Relaxed structures from a DFT study of these cases:
- MoOCl4 adsorbed on Ru(0001), with a quarter layer of O in hcp hollows (2×2)
- the reaction MoOCl4 → MoOCl3* + Cl* on Ru(0001), with a quarter layer of O in hcp hollows (2×2)
- the reaction MoOCl4 → MoCl4* + O* on Ru(0001), with a quarter layer of O in hcp hollows (2×2)

They can include metastable forms and reference structures, such as a clean host or a free molecule. Learned potentials proposed many of the starting structures, and made any amorphous part.

A slab (Cl4MoO5Ru64), relaxed in r2SCAN+rVV10 with the first 32 atoms held:
74
Lattice="10.788 0 0 -5.394 9.3427 0 0 0 27.5" pbc="T T F"
Ru 0 1.557 6
Ru 2.697 1.557 6
Ru 5.394 1.557 6
Ru 8.091 1.557 6
Ru -1.348 3.893 6
Ru 1.348 3.893 6
Ru 4.045 3.893 6
Ru 6.743 3.893 6
Ru -2.697 6.228 6
Ru 0 6.228 6
Ru 2.697 6.228 6
Ru 5.394 6.228 6
Ru -4.045 8.564 6
Ru -1.348 8.564 6
Ru 1.348 8.564 6
Ru 4.045 8.564 6
Ru 1.348 0.779 8.126
Ru 4.045 0.779 8.126
Ru 6.743 0.779 8.126
Ru 9.44 0.779 8.126
Ru 0 3.114 8.126
Ru 2.697 3.114 8.126
Ru 5.394 3.114 8.126
Ru 8.091 3.114 8.126
Ru -1.348 5.45 8.126
Ru 1.348 5.45 8.126
Ru 4.045 5.45 8.126
Ru 6.743 5.45 8.126
Ru -2.697 7.786 8.126
Ru 0 7.786 8.126
Ru 2.697 7.786 8.126
Ru 5.394 7.786 8.126
Ru -0.003 1.56 10.213
Ru 5.392 1.566 10.231
Ru -2.704 6.234 10.233
Ru 2.694 6.23 10.218
Ru 2.707 1.549 10.263
Ru 8.085 1.534 10.264
Ru -1.336 3.913 10.258
Ru 1.335 3.91 10.268
Ru 4.048 3.907 10.3
Ru 6.713 3.912 10.277
Ru -0.001 6.204 10.276
Ru 5.382 6.212 10.294
Ru -4.032 8.554 10.257
Ru -1.371 8.577 10.271
Ru 1.368 8.58 10.276
Ru 4.024 8.573 10.272
Ru 1.392 0.749 12.289
Ru 9.326 0.728 12.341
Ru 8.097 3.114 12.27
Ru -0.017 3.246 12.324
Ru 0.019 7.773 12.271
Ru 5.386 7.822 12.34
Ru 4.019 0.735 12.366
Ru 6.833 0.737 12.356
Ru 2.666 3.092 12.378
Ru 5.4 3.225 12.361
Ru -1.268 5.398 12.356
Ru 1.266 5.411 12.366
Ru 4.116 5.408 12.375
Ru 6.654 5.395 12.363
Ru -2.673 7.843 12.377
Ru 2.687 7.876 12.362
O 0.005 1.579 13.483
O 5.467 1.613 13.477
O -2.705 6.144 13.482
O 2.683 6.237 13.493
O 2.326 2.591 14.425
Cl -2.058 9.007 14.448
Cl 5.503 8.296 14.744
Mo 1.346 1.278 15.014
Cl -0.355 2.395 16.097
Cl 2.113 0.646 17.077

A slab (Cl4MoO5Ru64), relaxed in r2SCAN+rVV10 with the first 32 atoms held:
74
Lattice="10.788 0 0 -5.394 9.3427 0 0 0 27.5" pbc="T T F"
Ru 0 1.557 6
Ru 2.697 1.557 6
Ru 5.394 1.557 6
Ru 8.091 1.557 6
Ru -1.348 3.893 6
Ru 1.348 3.893 6
Ru 4.045 3.893 6
Ru 6.743 3.893 6
Ru -2.697 6.228 6
Ru 0 6.228 6
Ru 2.697 6.228 6
Ru 5.394 6.228 6
Ru -4.045 8.564 6
Ru -1.348 8.564 6
Ru 1.348 8.564 6
Ru 4.045 8.564 6
Ru 1.348 0.779 8.126
Ru 4.045 0.779 8.126
Ru 6.743 0.779 8.126
Ru 9.44 0.779 8.126
Ru 0 3.114 8.126
Ru 2.697 3.114 8.126
Ru 5.394 3.114 8.126
Ru 8.091 3.114 8.126
Ru -1.348 5.45 8.126
Ru 1.348 5.45 8.126
Ru 4.045 5.45 8.126
Ru 6.743 5.45 8.126
Ru -2.697 7.786 8.126
Ru 0 7.786 8.126
Ru 2.697 7.786 8.126
Ru 5.394 7.786 8.126
Ru -0.009 1.563 10.225
Ru 5.389 1.56 10.217
Ru -2.696 6.228 10.209
Ru 2.688 6.233 10.225
Ru 2.698 1.529 10.281
Ru 8.078 1.545 10.286
Ru -1.33 3.883 10.269
Ru 1.328 3.905 10.271
Ru 4.07 3.906 10.28
Ru 6.722 3.902 10.273
Ru 0.018 6.218 10.269
Ru 5.393 6.212 10.261
Ru -4.032 8.573 10.261
Ru -1.367 8.577 10.273
Ru 1.353 8.582 10.286
Ru 4.018 8.58 10.272
Ru 9.34 0.717 12.348
Ru 2.7 3.112 12.299
Ru 8.089 3.157 12.336
Ru -1.3 5.422 12.281
Ru 6.664 5.412 12.344
Ru -0.038 7.766 12.337
Ru 5.398 7.783 12.267
Ru -2.704 7.872 12.344
Ru 2.701 7.903 12.348
Ru 1.427 0.703 12.352
Ru 3.96 0.738 12.362
Ru 6.806 0.742 12.369
Ru 0.003 3.179 12.399
Ru 5.387 3.209 12.363
Ru 1.294 5.415 12.399
Ru 4.15 5.42 12.351
O -0.03 1.459 13.46
O 5.374 1.569 13.49
O 2.767 6.304 13.459
O -2.68 6.219 13.625
Cl 1.545 3.78 14.296
Cl 8.19 3.494 14.817
Cl -0.279 7.513 14.817
Mo -1.885 5.761 15.375
O -3.024 6.42 16.372
Cl -0.313 4.854 16.788

A slab (Cl4MoO5Ru64), relaxed in r2SCAN+rVV10 with the first 32 atoms held:
74
Lattice="10.788 0 0 -5.394 9.3427 0 0 0 27.5" pbc="T T F"
Ru 0 1.557 6
Ru 2.697 1.557 6
Ru 5.394 1.557 6
Ru 8.091 1.557 6
Ru -1.348 3.893 6
Ru 1.348 3.893 6
Ru 4.045 3.893 6
Ru 6.743 3.893 6
Ru -2.697 6.228 6
Ru 0 6.228 6
Ru 2.697 6.228 6
Ru 5.394 6.228 6
Ru -4.045 8.564 6
Ru -1.348 8.564 6
Ru 1.348 8.564 6
Ru 4.045 8.564 6
Ru 1.348 0.779 8.126
Ru 4.045 0.779 8.126
Ru 6.743 0.779 8.126
Ru 9.44 0.779 8.126
Ru 0 3.114 8.126
Ru 2.697 3.114 8.126
Ru 5.394 3.114 8.126
Ru 8.091 3.114 8.126
Ru -1.348 5.45 8.126
Ru 1.348 5.45 8.126
Ru 4.045 5.45 8.126
Ru 6.743 5.45 8.126
Ru -2.697 7.786 8.126
Ru 0 7.786 8.126
Ru 2.697 7.786 8.126
Ru 5.394 7.786 8.126
Ru -0.007 1.561 10.232
Ru 5.393 1.572 10.224
Ru 0.015 6.22 10.239
Ru 2.692 1.538 10.272
Ru 8.086 1.533 10.273
Ru -1.33 3.903 10.258
Ru 1.325 3.905 10.277
Ru 4.07 3.91 10.259
Ru 6.719 3.917 10.273
Ru -2.702 6.224 10.255
Ru 2.692 6.218 10.258
Ru 5.393 6.207 10.26
Ru -4.032 8.582 10.261
Ru -1.366 8.585 10.252
Ru 1.357 8.578 10.27
Ru 4.025 8.575 10.274
Ru 9.346 0.705 12.349
Ru 2.71 3.11 12.269
Ru 8.086 3.08 12.31
Ru 5.37 3.193 12.339
Ru -1.32 5.445 12.307
Ru 4.099 5.397 12.337
Ru -0.022 7.79 12.29
Ru 5.402 7.785 12.272
Ru -2.703 7.929 12.336
Ru 1.424 0.729 12.351
Ru 3.953 0.746 12.356
Ru 6.82 0.728 12.354
Ru 0.016 3.165 12.373
Ru 1.274 5.4 12.389
Ru 2.705 7.883 12.355
Ru 6.633 5.416 12.499
O -0.012 1.473 13.474
O 5.381 1.57 13.465
O 2.734 6.257 13.476
O -2.624 6.369 13.626
O 8.231 3.065 14.353
Cl 0.236 4.381 14.566
Cl 0.025 7.916 14.593
Mo -2.297 4.753 14.717
Cl 6.097 5.091 14.944
Cl -1.882 5.33 16.878

A slab (Cl4MoO5Ru64), relaxed in r2SCAN+rVV10 with the first 32 atoms held:
74
Lattice="10.788 0 0 -5.394 9.3427 0 0 0 27.5" pbc="T T F"
Ru 0 1.557 6
Ru 2.697 1.557 6
Ru 5.394 1.557 6
Ru 8.091 1.557 6
Ru -1.348 3.893 6
Ru 1.348 3.893 6
Ru 4.045 3.893 6
Ru 6.743 3.893 6
Ru -2.697 6.228 6
Ru 0 6.228 6
Ru 2.697 6.228 6
Ru 5.394 6.228 6
Ru -4.045 8.564 6
Ru -1.348 8.564 6
Ru 1.348 8.564 6
Ru 4.045 8.564 6
Ru 1.348 0.779 8.126
Ru 4.045 0.779 8.126
Ru 6.743 0.779 8.126
Ru 9.44 0.779 8.126
Ru 0 3.114 8.126
Ru 2.697 3.114 8.126
Ru 5.394 3.114 8.126
Ru 8.091 3.114 8.126
Ru -1.348 5.45 8.126
Ru 1.348 5.45 8.126
Ru 4.045 5.45 8.126
Ru 6.743 5.45 8.126
Ru -2.697 7.786 8.126
Ru 0 7.786 8.126
Ru 2.697 7.786 8.126
Ru 5.394 7.786 8.126
Ru 2.717 1.549 10.244
Ru -0.013 1.565 10.203
Ru 5.384 1.555 10.244
Ru -2.701 6.238 10.244
Ru 2.695 6.23 10.21
Ru -4.028 8.552 10.244
Ru 8.088 1.54 10.263
Ru -1.335 3.905 10.263
Ru 1.331 3.905 10.27
Ru 4.054 3.908 10.291
Ru 6.722 3.904 10.279
Ru -0.002 6.206 10.29
Ru 5.386 6.214 10.291
Ru -1.365 8.574 10.288
Ru 1.367 8.577 10.29
Ru 4.026 8.573 10.27
Ru 1.337 0.786 12.22
Ru 9.387 0.735 12.34
Ru 2.666 3.098 12.327
Ru 8.104 3.107 12.301
Ru 0.012 3.182 12.34
Ru 0.021 7.774 12.29
Ru 5.393 7.821 12.327
Ru 3.988 0.734 12.385
Ru 6.836 0.724 12.364
Ru 5.393 3.224 12.359
Ru -1.254 5.397 12.364
Ru 1.265 5.404 12.361
Ru 4.117 5.409 12.365
Ru 6.647 5.396 12.359
Ru -2.687 7.857 12.384
Ru 2.695 7.881 12.361
O 5.442 1.59 13.457
O -2.7 6.17 13.456
O 2.68 6.238 13.482
O 0.037 1.536 13.712
Cl 8.137 3.088 14.602
Cl -2.105 9.001 14.637
Cl 2.524 2.919 14.751
Cl 5.478 8.033 14.751
Mo 1.227 0.849 15.092
O 0.751 1.123 16.659

A slab (Cl4MoO5Ru64), relaxed in r2SCAN+rVV10 with the first 32 atoms held:
74
Lattice="10.788 0 0 -5.394 9.3427 0 0 0 27.5" pbc="T T F"
Ru 0 1.557 6
Ru 2.697 1.557 6
Ru 5.394 1.557 6
Ru 8.091 1.557 6
Ru -1.348 3.893 6
Ru 1.348 3.893 6
Ru 4.045 3.893 6
Ru 6.743 3.893 6
Ru -2.697 6.228 6
Ru 0 6.228 6
Ru 2.697 6.228 6
Ru 5.394 6.228 6
Ru -4.045 8.564 6
Ru -1.348 8.564 6
Ru 1.348 8.564 6
Ru 4.045 8.564 6
Ru 1.348 0.779 8.126
Ru 4.045 0.779 8.126
Ru 6.743 0.779 8.126
Ru 9.44 0.779 8.126
Ru 0 3.114 8.126
Ru 2.697 3.114 8.126
Ru 5.394 3.114 8.126
Ru 8.091 3.114 8.126
Ru -1.348 5.45 8.126
Ru 1.348 5.45 8.126
Ru 4.045 5.45 8.126
Ru 6.743 5.45 8.126
Ru -2.697 7.786 8.126
Ru 0 7.786 8.126
Ru 2.697 7.786 8.126
Ru 5.394 7.786 8.126
Ru -0.008 1.562 10.232
Ru 5.393 1.555 10.219
Ru -2.696 6.231 10.22
Ru 2.689 1.541 10.302
Ru 8.092 1.53 10.254
Ru -1.326 3.904 10.253
Ru 1.332 3.895 10.281
Ru 4.06 3.883 10.259
Ru 6.727 3.902 10.255
Ru -0.007 6.21 10.267
Ru 2.687 6.234 10.25
Ru 5.411 6.221 10.258
Ru -4.035 8.58 10.302
Ru -1.375 8.581 10.292
Ru 1.361 8.579 10.269
Ru 4.035 8.577 10.282
Ru 6.794 0.776 12.331
Ru 8.093 3.112 12.254
Ru 2.713 3.151 12.338
Ru 5.424 3.192 12.345
Ru -1.322 5.406 12.327
Ru 4.205 5.36 12.285
Ru 6.692 5.385 12.347
Ru -0.014 7.792 12.282
Ru 5.375 7.754 12.335
Ru 1.418 0.739 12.384
Ru 3.954 0.73 12.376
Ru 9.362 0.77 12.353
Ru -0.033 3.187 12.352
Ru 1.178 5.379 12.386
Ru -2.699 7.893 12.375
Ru 2.676 7.966 12.391
O 2.745 6.194 13.288
O 5.379 1.549 13.496
O 0 1.559 13.507
O -2.692 6.249 13.495
Cl 5.162 6.823 14.734
Cl 3.291 3.74 14.753
Cl 0.55 5.572 14.926
Cl 2.294 8.429 14.932
Mo 2.867 6.115 15.441
O 3.018 6.027 17.085

A slab (Cl4MoO5Ru64, net moment 0.6 μB), relaxed in r2SCAN+rVV10 with the first 32 atoms held:
74
Lattice="10.788 0 0 -5.394 9.3427 0 0 0 27.5" pbc="T T F"
Ru 0 1.557 6
Ru 2.697 1.557 6
Ru 5.394 1.557 6
Ru 8.091 1.557 6
Ru -1.348 3.893 6
Ru 1.348 3.893 6
Ru 4.045 3.893 6
Ru 6.743 3.893 6
Ru -2.697 6.228 6
Ru 0 6.228 6
Ru 2.697 6.228 6
Ru 5.394 6.228 6
Ru -4.045 8.564 6
Ru -1.348 8.564 6
Ru 1.348 8.564 6
Ru 4.045 8.564 6
Ru 1.348 0.779 8.126
Ru 4.045 0.779 8.126
Ru 6.743 0.779 8.126
Ru 9.44 0.779 8.126
Ru 0 3.114 8.126
Ru 2.697 3.114 8.126
Ru 5.394 3.114 8.126
Ru 8.091 3.114 8.126
Ru -1.348 5.45 8.126
Ru 1.348 5.45 8.126
Ru 4.045 5.45 8.126
Ru 6.743 5.45 8.126
Ru -2.697 7.786 8.126
Ru 0 7.786 8.126
Ru 2.697 7.786 8.126
Ru 5.394 7.786 8.126
Ru -0.026 1.56 10.202
Ru 5.393 1.56 10.236
Ru -2.697 6.236 10.221
Ru 2.698 6.235 10.228
Ru 2.683 1.535 10.253
Ru 8.071 1.541 10.273
Ru -1.333 3.917 10.274
Ru 1.324 3.899 10.269
Ru 4.063 3.909 10.269
Ru 6.726 3.91 10.274
Ru -0.005 6.202 10.286
Ru 5.396 6.208 10.274
Ru -4.027 8.583 10.257
Ru -1.368 8.573 10.277
Ru 1.372 8.581 10.271
Ru 4.023 8.566 10.274
Ru 1.396 0.744 12.339
Ru 3.969 0.739 12.339
Ru 9.38 0.758 12.332
Ru 2.681 3.101 12.309
Ru 8.092 3.112 12.277
Ru 5.396 3.234 12.345
Ru 4.139 5.393 12.345
Ru 0.011 7.789 12.306
Ru 5.398 7.805 12.314
Ru 6.816 0.757 12.417
Ru -0.02 3.205 12.358
Ru -1.268 5.399 12.37
Ru 1.26 5.384 12.353
Ru 6.669 5.4 12.356
Ru -2.68 7.856 12.352
Ru 2.701 7.861 12.404
O 5.34 1.64 13.46
O 2.726 6.134 13.461
O -2.69 6.216 13.487
O -0.018 1.574 13.57
Cl 1.217 8.49 14.319
Cl 2.559 2.891 14.726
Cl 5.514 8.009 14.728
Mo 1.63 0.61 14.918
O -2.368 9.153 15.345
Cl 0.408 1.309 16.736

A slab (Cl4MoO5Ru64), relaxed in r2SCAN+rVV10 with the first 32 atoms held:
74
Lattice="10.788 0 0 -5.394 9.3427 0 0 0 27.5" pbc="T T F"
Ru 0 1.557 6
Ru 2.697 1.557 6
Ru 5.394 1.557 6
Ru 8.091 1.557 6
Ru -1.348 3.893 6
Ru 1.348 3.893 6
Ru 4.045 3.893 6
Ru 6.743 3.893 6
Ru -2.697 6.228 6
Ru 0 6.228 6
Ru 2.697 6.228 6
Ru 5.394 6.228 6
Ru -4.045 8.564 6
Ru -1.348 8.564 6
Ru 1.348 8.564 6
Ru 4.045 8.564 6
Ru 1.348 0.779 8.126
Ru 4.045 0.779 8.126
Ru 6.743 0.779 8.126
Ru 9.44 0.779 8.126
Ru 0 3.114 8.126
Ru 2.697 3.114 8.126
Ru 5.394 3.114 8.126
Ru 8.091 3.114 8.126
Ru -1.348 5.45 8.126
Ru 1.348 5.45 8.126
Ru 4.045 5.45 8.126
Ru 6.743 5.45 8.126
Ru -2.697 7.786 8.126
Ru 0 7.786 8.126
Ru 2.697 7.786 8.126
Ru 5.394 7.786 8.126
Ru -0.005 1.56 10.214
Ru 5.386 1.567 10.227
Ru -2.709 6.231 10.227
Ru 2.7 6.227 10.212
Ru 2.686 1.543 10.279
Ru 8.093 1.523 10.264
Ru -1.318 3.908 10.264
Ru 1.33 3.903 10.268
Ru 4.064 3.909 10.28
Ru 6.716 3.909 10.268
Ru -0.013 6.212 10.26
Ru 5.389 6.204 10.282
Ru -4.038 8.581 10.28
Ru -1.378 8.581 10.269
Ru 1.357 8.584 10.261
Ru 4.027 8.575 10.268
Ru 3.943 0.719 12.345
Ru 6.818 0.71 12.348
Ru 2.692 3.142 12.33
Ru 8.11 3.103 12.266
Ru -1.251 5.419 12.348
Ru 1.239 5.411 12.332
Ru -0.002 7.787 12.265
Ru 5.369 7.778 12.331
Ru -2.696 7.905 12.345
Ru 2.677 7.899 12.332
Ru 1.413 0.742 12.361
Ru 9.355 0.737 12.352
Ru -0.006 3.209 12.352
Ru 5.414 3.171 12.404
Ru 4.1 5.418 12.428
Ru 6.704 5.405 12.405
O 5.356 1.455 13.467
O -0.017 1.567 13.483
O -2.628 6.313 13.468
O 2.59 6.289 13.534
Cl 7.119 3.676 14.292
Cl 2.677 3.402 14.745
Cl 5.144 7.67 14.751
Mo 3.984 5.499 15.022
O 5.195 4.784 15.908
Cl 2.478 6.359 16.522
